Relaxed point defects in P2O3 (P21/m)

Each is one defect in a periodic cell, named by the atoms that it adds and removes. Nearby atoms may have rearranged, and its site needn't be the most stable one. Unless it was free, the lattice is the bulk crystal's, which may come from another functional.

One interstitial B atom (BO36P24, charge +2, atomic moments summing to 0.6 μB), loosely relaxed in r2SCAN+rVV10:
61
Lattice="-6.2175 7.6917 0.2087 2.0228 7.6917 -6.2859 -4.1947 -7.6917 -6.0771" pbc="T T T"
P -3.963 3.393 -11.577
O -2.327 0.692 -11.01
P -1.881 1.973 -10.178
O -4.729 3.234 -10.168
O -4.708 0.717 -10.123
O -3.416 -1.773 -9.595
O -3.364 5.87 -9.537
P -5.719 9.728 -9.336
P -7.925 5.836 -9.189
P -4.579 1.989 -9.086
O -2.881 1.997 -8.938
P -4.421 -1.763 -8.367
O -1.517 4.616 -8.362
P -4.472 5.835 -8.318
O -1.56 7.136 -8.29
O -7.883 4.538 -8.202
O -7.787 7.062 -8.095
O -4.437 11.907 -7.611
O -4.048 -3.071 -7.546
O -3.88 4.559 -7.471
O -3.949 -0.562 -7.444
O -3.914 7.091 -7.41
P -2.326 -0.458 -6.853
P -2.322 4.358 -6.936
P -2.371 7.297 -6.873
P -8.681 4.289 -6.794
P -8.441 -0.681 -6.697
O -2.205 -1.966 -6.261
O -2.107 5.818 -6.219
O 0.087 9.619 -6.173
O -8.144 -2.171 -6.042
O -6.55 1.719 -5.982
O -6.237 9.613 -5.982
P -6.383 3.265 -5.501
P 0.21 3.395 -5.495
P 0.266 8.148 -5.476
P -6.027 8.15 -5.286
P -6.281 0.379 -5.079
O -4.875 3.213 -4.931
O -4.372 -4.471 -4.766
O -4.492 8.318 -4.705
O -4.46 10.851 -4.72
O -4.871 0.772 -4.351
O -0.647 0.664 -4.099
O -7.315 3.197 -4.094
O -0.623 3.188 -4.08
P -4.168 2.169 -3.867
O -7.335 0.675 -3.814
P -3.937 9.587 -3.809
P -3.732 -1.78 -3.096
P -0.503 1.913 -3.041
O -5.059 4.957 -2.863
P -2.613 5.738 -2.868
O -5.113 2.484 -2.556
O -5.071 9.592 -2.614
P -6.435 5.614 -2.202
B -5.268 3.772 -2.007
O -2.604 4.453 -1.857
O -3.228 6.911 -1.95
O -5.72 6.771 -1.247
P -3.648 4.112 -0.65

One interstitial B atom (BO36P24, charge -3), loosely relaxed in r2SCAN+rVV10:
61
Lattice="-6.2175 7.6917 0.2087 2.0228 7.6917 -6.2859 -4.1947 -7.6917 -6.0771" pbc="T T T"
O -3.961 2.068 -12.16
P -3.891 3.607 -11.51
O -2.562 0.497 -10.739
O -1.338 2.613 -10.344
O -4.955 0.85 -10.168
O -4.806 3.36 -10.139
O -3.346 -2.241 -9.636
O -3.395 5.887 -9.645
P -1.863 1.389 -9.526
P -7.828 5.306 -9.326
P -4.813 2.098 -9.108
O -3.208 2.001 -8.785
O -7.619 3.89 -8.802
P -4.469 -2.041 -8.516
O -1.62 4.468 -8.365
P -4.439 6.051 -8.402
O -7.663 6.244 -7.926
O -3.839 -0.761 -7.683
O -3.866 7.318 -7.586
O -4.202 -3.245 -7.451
O -3.918 4.809 -7.431
P -2.326 -0.772 -6.984
P -2.248 7.661 -7.009
P -2.356 4.584 -6.926
P -8.496 -0.361 -6.667
O -1.971 6.055 -6.43
P -2.997 -3.588 -6.32
O -6.32 9.41 -6.071
O -2.529 -2.012 -5.97
O -8.227 -1.811 -5.976
O -6.185 2.043 -6.018
P 0.115 3.23 -5.693
P -5.926 3.545 -5.389
P 0.176 8.276 -5.418
P -6.026 0.606 -5.265
P -5.997 7.994 -5.268
O -4.574 10.78 -4.922
B -4.055 -3.922 -4.681
O -4.441 3.278 -4.736
O -4.538 8.304 -4.683
O -4.516 0.774 -4.649
O -0.734 3.089 -4.287
O -0.7 0.59 -4.116
O -6.839 3.419 -4.013
O -6.917 0.902 -3.917
P -3.96 9.725 -3.808
P -3.956 2.016 -3.728
P -3.812 -2.329 -3.484
O -5.282 5.837 -3.201
P -0.59 1.906 -3.141
P -3.632 5.84 -3.049
P -6.794 2.2 -2.905
O -5.18 9.666 -2.698
O -5.176 2.172 -2.637
O -3.465 0.103 -1.99
O -3.475 4.59 -1.979
P -6.419 5.843 -2.001
O -3.489 7.113 -2.003
O -5.83 4.62 -1.09
O -5.846 7.125 -1.126
P -4.256 4.382 -0.538

One interstitial Ni atom (NiO36P24, charge +2), loosely relaxed in r2SCAN+rVV10:
61
Lattice="-6.2175 7.6917 0.2087 2.0228 7.6917 -6.2859 -4.1947 -7.6917 -6.0771" pbc="T T T"
O -3.012 0.738 -11.872
O -5.016 2.104 -11.289
P -4.281 3.516 -10.943
O -1.665 1.837 -10.1
O -3.139 -1.971 -9.522
O -3.854 0.72 -9.519
O -3.715 3.184 -9.449
O -3.383 5.876 -9.381
P -1.739 5.871 -9.164
P -4.75 9.681 -9.052
P -7.74 5.703 -8.992
P -2.89 1.891 -8.915
P -4.372 -2.026 -8.444
P -4.536 5.877 -8.203
O -1.616 7.192 -8.184
O -7.679 4.278 -8.071
O -1.612 4.675 -8.043
O -7.702 6.781 -7.756
O -3.885 -3.432 -7.681
O -4.041 7.216 -7.392
O -3.897 -0.971 -7.283
O -4.004 12.399 -7.298
O -3.995 4.711 -7.195
P -8.739 -0.273 -6.816
P -8.661 4.012 -6.845
P -2.509 7.475 -6.823
P -2.408 -0.837 -6.605
P -2.453 4.546 -6.626
P -2.545 12.268 -6.56
Ni -8.492 1.877 -6.331
O -2.248 -2.438 -6.086
O -6.465 1.856 -5.981
O -2.262 6.055 -6.033
O -6.369 9.451 -5.928
O -8.598 -1.506 -5.831
O -4.871 -4.437 -5.488
P 0.123 3.253 -5.509
P -4.012 -5.763 -5.375
P -6.09 3.389 -5.283
P -6.131 0.375 -5.161
P -6.104 8.01 -5.197
P -0.263 8.278 -4.958
O -4.572 3.123 -4.788
O -4.532 10.74 -4.783
O -4.601 0.644 -4.691
O -4.544 8.219 -4.691
O -0.651 3.103 -4.059
O -0.674 0.586 -3.985
O -6.922 3.209 -3.884
P -3.938 9.51 -3.881
O -6.954 0.693 -3.787
P -4.007 1.914 -3.809
O -5.223 5.657 -3.193
P -0.517 1.876 -2.987
P -3.613 5.676 -2.855
O -5.128 1.988 -2.614
O -5.038 9.558 -2.621
P -6.489 5.797 -2.151
O -3.547 7.117 -1.946
O -3.569 4.635 -1.581
O -5.983 7.19 -1.375

One interstitial Ni atom (NiO36P24), loosely relaxed in r2SCAN+rVV10:
61
Lattice="-6.2175 7.6917 0.2087 2.0228 7.6917 -6.2859 -4.1947 -7.6917 -6.0771" pbc="T T T"
O -2.776 0.14 -11.272
O -4.683 3.123 -11.087
P -1.961 1.508 -10.813
O -5.042 0.746 -10.362
P -4.617 2.208 -9.73
O -2.982 2.001 -9.626
O -3.001 4.961 -9.415
P -5.096 9.27 -9.191
P -1.423 5.052 -8.966
O -3.239 -1.853 -8.925
P -7.818 6.019 -8.532
P -4.316 5.021 -8.418
O -1.562 -0.083 -8.315
O -1.513 6.453 -8.125
P -4.41 -1.45 -7.848
O -1.404 3.962 -7.752
O -3.974 0.117 -7.562
O -3.979 6.419 -7.623
O -3.869 3.917 -7.278
P -2.468 0.64 -7.153
O -7.661 5.33 -7.044
P -2.544 6.78 -6.879
O -0.25 8.972 -6.682
O -3.808 -2.156 -6.492
P -2.438 3.867 -6.471
P -5.968 -4.863 -6.244
O -6.35 1.491 -5.987
O -2.372 5.429 -5.979
P -2.286 -2.006 -5.884
O -2.161 -0.378 -5.913
O -5.611 10.233 -5.812
O -4.431 -5.165 -5.726
P -0.174 7.738 -5.611
P -6.163 2.99 -5.345
P -5.506 8.68 -5.285
P -6.165 0.045 -5.229
P -5.503 11.598 -4.899
O -4.711 2.792 -4.592
O -4.693 0.277 -4.532
O -4.101 8.772 -4.428
O -0.363 1.049 -4.248
O -4.097 11.261 -4.111
Ni -1.851 -2.725 -3.996
O -7.167 2.826 -4.018
O -7.129 0.283 -3.926
O -0.375 3.54 -3.925
O -5.003 5.941 -3.724
P -4.243 1.556 -3.605
P -3.734 9.889 -3.276
P -3.435 6.093 -3.183
P -0.423 2.159 -3.045
P -6.329 5.6 -2.823
O -5.504 1.569 -2.55
O -3.345 4.707 -2.306
O -5.071 9.79 -2.323
O -3.7 7.18 -1.974
O -5.787 4.324 -1.949
O -6.181 6.775 -1.685
P -4.371 4.205 -1.13
P -4.812 7.074 -0.78
O -4.5 5.563 -0.217

One interstitial Ni atom (NiO36P24, charge -2), relaxed in r2SCAN+rVV10:
61
Lattice="-6.2175 7.6917 0.2087 2.0228 7.6917 -6.2859 -4.1947 -7.6917 -6.0771" pbc="T T T"
O -3.978 1.958 -12.108
P -3.735 0.5 -11.391
P -3.843 3.42 -11.36
O -2.161 0.767 -10.851
O -4.535 0.613 -10.024
O -4.595 3.183 -9.986
O -3.226 -1.998 -9.818
O -5.062 8.559 -9.73
O -3.353 5.831 -9.517
P -7.808 5.771 -9.34
P -5.913 9.844 -9.137
P -4.567 1.87 -8.797
P -4.407 -2.211 -8.695
O -7.645 4.356 -8.521
O -1.637 4.45 -8.368
O -3.163 1.886 -8.255
P -4.496 5.791 -8.336
O -1.531 6.948 -8.167
O -7.793 6.837 -8.096
O -3.821 -3.57 -7.967
O -3.974 -1.108 -7.569
O -4.012 4.487 -7.48
O -3.914 6.971 -7.373
P -8.504 3.855 -7.206
P -8.437 0.137 -7.016
P -2.473 4.135 -6.982
O -3.876 12.775 -7.039
P -2.466 -0.918 -6.924
P -2.38 7.104 -6.766
O -2.176 -2.48 -6.494
Ni -8.186 2.047 -6.262
O -2.177 5.572 -6.197
O -6.55 9.083 -6.227
O -8.212 -1.162 -6.034
P -0.01 2.951 -6.049
O -6.249 2.134 -5.464
P -6.256 7.741 -5.355
O -4.65 10.492 -5.397
O -4.679 8.005 -4.962
P -3.22 -5.635 -4.824
P -6.05 0.637 -4.735
P -6.031 3.619 -4.728
O -4.258 -4.398 -4.619
O -0.726 2.993 -4.558
P -4.026 9.393 -4.349
O -0.777 0.488 -4.166
O -4.628 0.812 -4.051
O -4.646 3.358 -3.988
O -7.142 3.446 -3.501
P -0.538 1.903 -3.334
O -5.428 5.852 -3.091
O -5.092 9.591 -3.131
P -3.73 -1.904 -3.025
P -3.946 2.056 -3.027
P -3.769 5.791 -3.027
O -3.518 7.251 -2.297
P -6.48 6.129 -1.863
O -4.759 2.018 -1.772
O -3.576 4.822 -1.717
O -5.825 7.536 -1.304
P -4.33 4.942 -0.259

One interstitial Ni atom (NiO36P24, charge -1, atomic moments summing to 0.7 μB), loosely relaxed in r2SCAN+rVV10:
61
Lattice="-6.2175 7.6917 0.2087 2.0228 7.6917 -6.2859 -4.1947 -7.6917 -6.0771" pbc="T T T"
P -4.326 3.6 -11.675
O -2.444 0.528 -11.212
O -4.832 0.653 -10.432
O -5.066 3.159 -10.269
P -1.67 1.662 -10.195
P -2.45 5.5 -9.588
O -3.327 -1.971 -9.388
P -4.662 1.865 -9.321
O -3.051 1.971 -9.228
O -4.039 5.678 -9.209
P -4.701 9.538 -9.178
P -7.889 5.786 -9.1
O -1.879 6.87 -8.786
O -1.956 4.438 -8.417
P -4.388 -1.915 -8.14
O -7.742 7.082 -8.105
O -7.665 4.568 -8.006
P -4.719 5.894 -7.752
O -3.812 -0.605 -7.343
O -3.74 -3.107 -7.168
O -3.869 7.2 -7.248
P -2.214 7.348 -7.246
P -2.247 -0.325 -6.883
O -3.957 4.696 -6.926
P -2.327 4.449 -6.833
P -8.599 -0.564 -6.703
P -8.331 4.422 -6.52
O -1.857 5.962 -6.432
O 0.087 9.801 -6.276
O -1.912 -1.75 -6.133
O -8.418 -2.01 -5.969
O -6.221 2.034 -6.035
O -6.102 9.788 -5.898
P 0.256 8.258 -5.748
P -6.001 0.52 -5.434
P 0.29 3.523 -5.313
P -5.895 8.28 -5.296
P -5.975 3.449 -5.241
Ni -4.473 -3.19 -5.094
O -4.46 0.696 -4.867
O -3.517 -4.822 -4.812
O -4.441 3.178 -4.677
O -4.393 8.453 -4.637
O -4.418 10.962 -4.472
O -0.578 0.694 -4.137
O -6.827 0.653 -4.026
O -0.613 3.202 -3.968
O -6.818 3.168 -3.867
P -3.919 1.862 -3.849
P -3.899 9.648 -3.618
O -5.265 5.656 -3.31
P -0.522 1.875 -2.988
P -3.641 5.608 -3.033
O -5.073 1.816 -2.684
O -5.105 9.578 -2.5
P -6.462 5.675 -2.148
O -3.54 4.36 -1.966
O -3.512 6.879 -1.996
O -5.909 6.961 -1.265
O -5.957 4.451 -1.22
P -4.361 4.166 -0.54

One interstitial Ni atom (NiO36P24, charge +1, atomic moments summing to 0.9 μB), loosely relaxed in r2SCAN+rVV10:
61
Lattice="-6.2175 7.6917 0.2087 2.0228 7.6917 -6.2859 -4.1947 -7.6917 -6.0771" pbc="T T T"
P -4.003 3.379 -11.522
O -2.534 0.606 -10.948
P -1.917 1.872 -10.089
O -4.791 3.23 -10.088
O -4.881 0.702 -10.03
O -3.061 5.734 -9.502
O -3.336 -1.897 -9.432
P -7.901 5.789 -9.084
P -1.489 5.755 -9.098
P -4.694 9.535 -9.132
P -4.67 1.985 -9.013
O -3.015 1.931 -8.864
P -4.328 5.749 -8.407
P -4.452 -1.909 -8.233
O -1.406 4.512 -8.077
O -1.424 7.036 -8.121
O -7.746 4.527 -8.019
O -7.738 7.027 -7.994
O -3.864 7.033 -7.491
O -3.844 4.507 -7.444
O -3.876 -3.175 -7.341
O -3.87 -0.66 -7.32
P -8.81 -0.497 -6.811
P -2.333 -0.403 -6.821
P -2.386 7.268 -6.783
P -2.364 4.323 -6.73
P -8.558 4.239 -6.641
O -2.083 -1.934 -6.082
O -2.215 5.809 -6.066
O -0.111 9.597 -6.093
O -6.252 1.703 -5.997
O -6.268 9.795 -5.95
P -6.023 3.2 -5.384
P 0.142 3.537 -5.381
P 0.094 8.137 -5.376
P -5.996 8.303 -5.349
P -6.003 0.268 -5.238
O -4.487 3.046 -4.808
O -4.463 8.501 -4.777
O -4.47 -4.558 -4.722
O -4.46 0.528 -4.693
O -4.524 11.022 -4.635
Ni -1.87 -1.948 -4.111
O -0.616 0.719 -4.143
O -6.862 3.054 -3.974
O -0.673 3.235 -3.986
O -6.834 0.536 -3.846
P -3.924 1.833 -3.84
P -3.934 9.724 -3.803
O -5.108 5.76 -3.539
P -3.499 5.756 -3.062
P -0.507 1.922 -3.004
O -5.066 1.878 -2.659
O -5.072 9.632 -2.614
P -6.379 5.743 -2.548
O -3.573 4.477 -2.027
O -3.578 7.006 -1.995
O -6.07 4.488 -1.583
O -6.076 6.978 -1.552
P -4.608 4.253 -0.771
O -4.506 5.715 -0.041

One interstitial Ni atom (NiO36P24, charge +4), loosely relaxed in r2SCAN+rVV10:
61
Lattice="-6.2175 7.6917 0.2087 2.0228 7.6917 -6.2859 -4.1947 -7.6917 -6.0771" pbc="T T T"
O -2.959 0.809 -11.916
P -2.459 2.235 -11.29
O -5.554 2.93 -10.65
O -4.973 0.46 -10.388
O -4.985 7.904 -10.121
O -3.239 2.2 -9.869
O -2.68 5.248 -9.858
P -4.799 1.808 -9.471
P -1.259 5.24 -9.135
P -4.141 5.232 -8.998
O -2.964 -2.025 -8.891
P -4.646 8.778 -8.743
P -7.547 5.62 -8.476
O -1.33 3.96 -8.183
O -1.337 6.483 -8.161
O -3.855 3.981 -7.977
O -7.278 7.167 -8.014
P -4.103 -1.436 -7.886
O -3.831 6.449 -7.942
O -3.435 0.027 -7.572
P -1.872 0.348 -7.108
P -2.537 3.708 -7.028
P -2.526 6.635 -6.961
O -7.531 4.89 -6.933
P -8.768 -0.48 -6.791
O -1.071 9.179 -6.628
O -3.674 -2.288 -6.479
O -2.438 5.166 -6.275
O -8.267 -2.013 -6.096
P -0.876 10.578 -6.031
O -5.598 -4.418 -5.874
P -2.188 -2.263 -5.933
O -1.855 -0.725 -5.815
P -0.261 7.825 -5.819
O -5.8 10.282 -5.782
O -6.966 2.113 -5.55
P -6.488 0.496 -5.344
P -5.712 8.717 -5.295
O -4.893 0.711 -5.106
P 0.574 3.921 -5.032
P -6.581 3.183 -4.453
O -4.273 8.72 -4.471
O -5.004 3.109 -4.385
O -0.527 1.049 -4.221
O -4.219 11.199 -4.095
P -4.177 1.673 -3.984
O -0.491 3.542 -3.832
Ni -7.729 4.849 -3.81
O -4.842 5.724 -3.516
P -3.873 9.815 -3.296
P -3.271 6.12 -3.171
O -7.139 2.555 -3.091
P -0.554 2.132 -2.993
O -5.031 1.28 -2.651
P -6.04 5.399 -2.509
O -5.18 9.692 -2.3
O -2.967 4.739 -2.121
O -3.556 7.199 -1.983
O -5.338 4.161 -1.554
O -5.974 6.593 -1.46
P -3.923 4.454 -0.943

One interstitial Ni atom (NiO36P24, charge +3, atomic moments summing to 0.6 μB), loosely relaxed in r2SCAN+rVV10:
61
Lattice="-6.2175 7.6917 0.2087 2.0228 7.6917 -6.2859 -4.1947 -7.6917 -6.0771" pbc="T T T"
P -4.089 3.494 -11.52
O -2.856 0.546 -11.117
O -2.563 3.068 -11.06
P -2.098 1.758 -10.183
O -5.161 0.785 -10.129
O -4.877 3.312 -10.096
O -2.595 5.847 -9.554
O -3.512 -1.868 -9.339
O -3.185 1.824 -8.962
P -4.821 2.057 -9.037
P -8.081 5.777 -8.95
P -3.922 5.937 -8.483
P -4.622 -1.98 -8.147
O -1.123 4.477 -8.073
O -0.927 6.982 -8.062
O -7.956 4.425 -8.011
O -7.914 6.89 -7.737
O -3.557 4.668 -7.535
O -3.349 7.18 -7.517
O -4.093 -3.335 -7.368
O -4.051 -0.839 -7.106
P -8.857 -0.454 -6.75
P -2.141 4.288 -6.755
P -1.917 7.181 -6.776
P -8.788 4.006 -6.68
P -2.521 -0.657 -6.556
O -0.327 9.726 -6.165
O -6.29 1.862 -6.124
O -1.874 5.782 -6.038
O -6.181 9.614 -5.96
O -2.299 -2.264 -5.924
P -5.9 3.373 -5.66
P 0.154 3.366 -5.409
P -0.206 8.333 -5.428
P -6.174 0.468 -5.276
P -5.87 8.147 -5.304
O -4.424 3.121 -5.002
O -4.638 0.628 -4.707
O -4.361 8.431 -4.686
O -4.536 10.951 -4.609
O -6.82 3.467 -4.229
O -0.555 0.57 -4.135
O -0.714 3.088 -4.052
O -7.013 0.924 -3.931
P -3.995 1.925 -3.937
Ni -7.803 5.283 -3.885
P -3.942 9.695 -3.708
O -5.132 5.726 -3.468
P -0.551 1.804 -3.031
P -6.793 2.233 -2.993
P -3.474 5.812 -2.989
P -3.116 -1.969 -2.775
O -5.164 2.161 -2.796
O -5.125 9.585 -2.569
P -6.313 5.652 -2.423
O -3.659 7.068 -1.953
O -3.533 4.547 -1.947
O -6.014 4.444 -1.454
O -6.169 6.916 -1.496
P -4.505 4.297 -0.655
O -4.509 5.777 0.032

One interstitial Ni atom (NiO36P24, charge -3, atomic moments summing to 0.9 μB), loosely relaxed in r2SCAN+rVV10:
61
Lattice="-6.2175 7.6917 0.2087 2.0228 7.6917 -6.2859 -4.1947 -7.6917 -6.0771" pbc="T T T"
P -4.266 3.555 -11.671
O -2.651 0.509 -11.553
P -1.751 1.155 -10.283
O -4.935 3.019 -10.231
P -2.287 5.331 -9.828
O -3.916 5.513 -9.589
P -4.71 1.604 -9.43
O -3.107 1.513 -9.277
O -3.282 -1.894 -9.218
O -1.866 6.732 -8.933
P -7.919 5.64 -8.727
O -1.89 4.273 -8.63
P -4.737 5.61 -8.184
P -4.578 -1.651 -8.12
O -7.632 6.955 -7.788
O -4.009 6.937 -7.569
O -7.927 4.483 -7.538
O -4.704 -2.962 -7.36
P -2.358 7.162 -7.435
O -3.948 12.241 -7.426
O -3.995 4.416 -7.338
P -2.382 4.242 -7.071
O -3.707 -0.666 -7.026
P -8.607 -0.474 -6.638
P -2.195 -0.328 -6.628
O -2.017 5.769 -6.608
O -0.166 9.821 -6.46
O -6.228 2.359 -6.054
P 0.044 8.266 -6.036
O -8.418 -1.901 -5.856
P -8.293 4.498 -5.923
O -6.062 9.835 -5.891
O -1.748 -1.624 -5.721
P -5.932 0.845 -5.476
Ni -4.146 -3.54 -5.328
P 0.263 3.576 -5.303
P -6.225 3.829 -5.304
P -5.824 8.335 -5.27
O -4.427 0.939 -4.919
O -0.791 8.253 -4.615
O -4.32 8.565 -4.605
O -3.314 -5.196 -4.519
O -3.918 3.36 -4.491
O -4.452 11.068 -4.447
O -0.507 0.734 -4.116
O -6.762 0.922 -4.059
O -0.652 3.234 -3.99
P -3.711 2.022 -3.815
O -6.685 3.424 -3.776
P -3.902 9.782 -3.575
O -5.198 5.725 -3.236
P -0.532 1.934 -2.98
P -6.573 2.057 -2.878
P -3.587 5.653 -2.93
O -4.976 1.94 -2.651
O -5.108 9.675 -2.48
P -6.425 5.729 -2.106
O -3.498 6.957 -1.893
O -3.513 4.45 -1.817
O -5.895 7.038 -1.244
P -4.302 4.246 -0.388

One interstitial Co atom (CoO36P24, charge +3), loosely relaxed in r2SCAN+rVV10:
61
Lattice="-6.2175 7.6917 0.2087 2.0228 7.6917 -6.2859 -4.1947 -7.6917 -6.0771" pbc="T T T"
P -4.462 3.687 -11.105
O -2.243 1.6 -10.144
O -4.645 0.625 -10.034
O -3.06 -1.828 -9.594
O -4.241 3.087 -9.597
P -1.485 5.785 -9.157
P -3.525 1.689 -9.142
O -3.106 6.101 -9.102
P -4.603 9.632 -9.02
P -7.694 5.751 -8.94
P -4.375 -1.928 -8.597
O -7.759 4.327 -8.057
O -1.416 4.519 -8.119
O -1.007 7.031 -7.998
O -4.002 -3.341 -7.818
P -4.14 6.16 -7.836
O -7.692 6.805 -7.684
O -3.937 -0.871 -7.417
O -4.107 12.388 -7.369
O -3.65 4.865 -6.992
P -8.894 -0.221 -6.871
P -8.822 4.026 -6.891
O -3.234 7.376 -6.899
P -2.136 4.288 -6.663
P -2.5 -0.823 -6.613
P -1.743 7.096 -6.637
P -2.689 12.345 -6.542
Co -8.769 1.9 -6.445
O -2.445 -2.427 -6.105
O 0.812 8.523 -6.121
O -6.67 1.866 -5.956
O -6.144 9.416 -5.961
O -8.801 -1.441 -5.852
O -1.574 5.756 -5.888
O -1.166 10.007 -5.668
P -4.147 -5.738 -5.474
O -5.054 -4.375 -5.485
P 0.226 3.207 -5.517
P -0.581 8.596 -5.471
P -6.202 3.362 -5.288
P -6.315 0.377 -5.219
P -5.864 7.995 -5.195
O -4.632 3.057 -4.957
O -4.725 0.572 -4.898
O -4.484 10.8 -4.667
O -4.362 8.3 -4.561
O -0.552 0.553 -4.055
P -4.007 1.812 -4.078
O -0.642 3.047 -4.134
O -6.861 3.184 -3.797
O -6.95 0.666 -3.738
P -3.876 9.609 -3.709
O -5.229 5.612 -3.248
P -0.554 1.839 -3.039
O -4.97 1.879 -2.752
P -3.637 5.672 -2.815
O -5.063 9.597 -2.523
P -6.53 5.756 -2.27
O -3.645 7.113 -1.952
O -3.647 4.662 -1.516
O -6.111 7.16 -1.489

One interstitial Co atom (CoO36P24, charge +1, atomic moments summing to 1.9 μB), loosely relaxed in r2SCAN+rVV10:
61
Lattice="-6.2175 7.6917 0.2087 2.0228 7.6917 -6.2859 -4.1947 -7.6917 -6.0771" pbc="T T T"
P -3.954 3.423 -11.445
O -2.493 0.639 -10.892
O -2.409 3.165 -10.895
O -4.863 0.712 -10.032
P -1.9 1.884 -9.99
O -4.778 3.237 -10.035
O -3.387 -1.95 -9.474
O -3.062 5.735 -9.469
P -7.955 5.744 -9.122
P -1.478 5.739 -9.077
P -4.756 9.611 -9.136
P -4.682 1.971 -8.982
O -3.031 1.916 -8.795
P -4.328 5.785 -8.379
P -4.482 -1.985 -8.258
O -7.778 4.47 -8.077
O -1.422 7.049 -8.131
O -1.446 4.507 -8.032
O -7.789 6.97 -8.019
O -3.851 7.082 -7.487
O -3.9 -3.257 -7.382
O -3.871 4.558 -7.387
O -3.913 -0.745 -7.329
P -8.734 -0.556 -6.788
P -2.374 -0.493 -6.834
P -2.367 7.313 -6.793
P -8.575 4.171 -6.693
P -2.391 4.363 -6.677
O -2.1 -2.021 -6.123
O -2.205 5.863 -6.052
O -0.035 9.655 -6.056
O -6.36 1.722 -6.013
O -6.314 9.696 -5.957
P -6.087 3.218 -5.427
P 0.1 3.437 -5.384
P -6.025 8.205 -5.363
P 0.147 8.18 -5.366
P -6.122 0.296 -5.236
O -4.553 3.036 -4.871
O -4.497 8.415 -4.791
O -4.567 0.522 -4.719
O -4.564 10.93 -4.646
O -0.657 0.602 -4.155
Co -1.785 -2.025 -4.116
O -6.931 3.131 -4.002
O -0.712 3.122 -3.989
P -4 1.827 -3.895
O -6.93 0.607 -3.84
P -3.974 9.636 -3.811
O -5.051 5.7 -3.485
P -0.544 1.809 -3.009
P -3.442 5.687 -3.034
O -5.126 1.916 -2.703
O -5.111 9.534 -2.622
P -6.337 5.69 -2.502
O -3.508 4.413 -1.99
O -3.505 6.945 -1.971
O -6.009 4.436 -1.537
O -6.002 6.927 -1.518
P -4.548 4.197 -0.739
O -4.44 5.66 -0.012

One interstitial Co atom (CoO36P24, charge -1), loosely relaxed in r2SCAN+rVV10:
61
Lattice="-6.2175 7.6917 0.2087 2.0228 7.6917 -6.2859 -4.1947 -7.6917 -6.0771" pbc="T T T"
O -2.706 0.717 -11.623
P -4.275 3.446 -11.338
O -4.489 0.61 -9.9
O -3.15 -2.159 -9.664
O -4.472 3.098 -9.749
O -4.748 8.55 -9.67
O -2.275 1.841 -9.496
O -3.33 5.806 -9.483
P -7.747 5.498 -9.113
P -3.804 1.794 -8.962
P -4.509 9.834 -8.671
P -4.37 -2.278 -8.566
O -1.522 4.562 -8.291
P -4.483 5.672 -8.319
O -7.666 4.144 -8.185
O -1.629 7.067 -8.123
O -7.713 6.646 -7.935
O -3.876 -3.621 -7.768
O -3.92 -1.124 -7.488
O -3.892 4.418 -7.438
O -4.007 6.892 -7.335
O -4.018 12.728 -7.199
P -8.62 3.719 -6.883
P -2.347 4.222 -6.91
P -2.429 -1.008 -6.788
P -8.612 0.163 -6.786
P -2.487 7.147 -6.714
O -2.253 -2.533 -6.251
O -6.512 9.222 -6.178
O -2.169 5.645 -6.118
O -8.508 -1.227 -5.871
Co -8.331 1.965 -5.87
P 0.045 3.063 -5.9
O -0.612 9.712 -5.903
O -6.262 2.072 -5.544
P -0.094 8.215 -5.445
P -6.219 7.838 -5.35
O -4.703 -4.418 -5.192
O -4.6 10.575 -5.246
P -3.729 -5.729 -4.867
P -6.079 0.572 -4.852
P -5.936 3.576 -4.9
O -4.642 8.088 -4.932
O -4.473 0.772 -4.376
O -0.688 3.047 -4.429
O -4.376 3.282 -4.428
O -0.744 0.537 -4.152
P -4 9.43 -4.228
P -3.829 2.011 -3.532
O -6.684 3.389 -3.449
P -0.499 1.903 -3.244
O -5.262 5.885 -3.141
P -3.707 -1.818 -2.975
O -5.07 9.586 -3.016
P -3.628 5.905 -2.825
O -4.892 2.093 -2.271
P -6.47 6.137 -2.046
O -3.495 7.316 -1.995
O -3.608 4.834 -1.576
O -5.905 7.51 -1.376
P -4.547 4.908 -0.208

One interstitial Co atom (CoO36P24, atomic moments summing to 1 μB), loosely relaxed in r2SCAN+rVV10:
61
Lattice="-6.2175 7.6917 0.2087 2.0228 7.6917 -6.2859 -4.1947 -7.6917 -6.0771" pbc="T T T"
P -3.988 3.402 -11.477
O -2.443 3.146 -10.951
O -2.52 0.632 -10.887
O -4.794 3.237 -10.052
O -4.872 0.717 -9.996
P -1.912 1.898 -10.022
O -3.329 -1.905 -9.424
O -3.071 5.719 -9.431
P -4.709 9.472 -9.152
P -1.429 5.739 -9.096
P -7.891 5.779 -9.076
P -4.676 1.997 -8.973
O -3.026 1.947 -8.81
P -4.314 5.755 -8.356
P -4.436 -1.937 -8.214
O -1.426 7.04 -8.079
O -7.734 4.491 -8.048
O -1.422 4.517 -7.987
O -7.725 7.002 -7.977
O -3.851 4.532 -7.35
O -3.862 7.054 -7.444
O -3.863 -3.217 -7.345
O -3.853 -0.709 -7.28
P -2.308 -0.471 -6.779
P -2.368 7.298 -6.768
P -8.535 4.193 -6.658
P -2.357 4.362 -6.658
O -2.031 -2.006 -6.1
O -0.086 9.618 -6.053
O -6.299 1.594 -6.024
O -2.206 5.856 -6.009
O -6.26 9.812 -5.945
P -6.061 3.099 -5.423
P 0.153 3.546 -5.362
P 0.115 8.155 -5.34
P -6.004 8.312 -5.345
P -6.034 0.173 -5.241
O -4.523 2.955 -4.859
O -4.469 8.498 -4.769
O -4.495 0.456 -4.717
O -4.514 11.01 -4.612
Co -1.926 -2.013 -4.12
O -0.623 0.745 -4.149
O -6.892 2.958 -4.015
O -0.66 3.244 -3.964
P -3.949 1.758 -3.879
O -6.86 0.457 -3.848
P -3.936 9.705 -3.787
O -5.097 5.705 -3.585
P -3.53 5.696 -3.068
P -0.51 1.916 -2.998
O -5.082 1.816 -2.69
P -6.468 5.684 -2.674
O -5.074 9.618 -2.598
O -3.612 4.416 -2.03
O -3.621 6.944 -1.992
O -6.121 4.427 -1.668
O -6.13 6.912 -1.631
P -4.708 4.19 -0.825
P -4.719 7.125 -0.78
O -4.619 5.647 -0.075
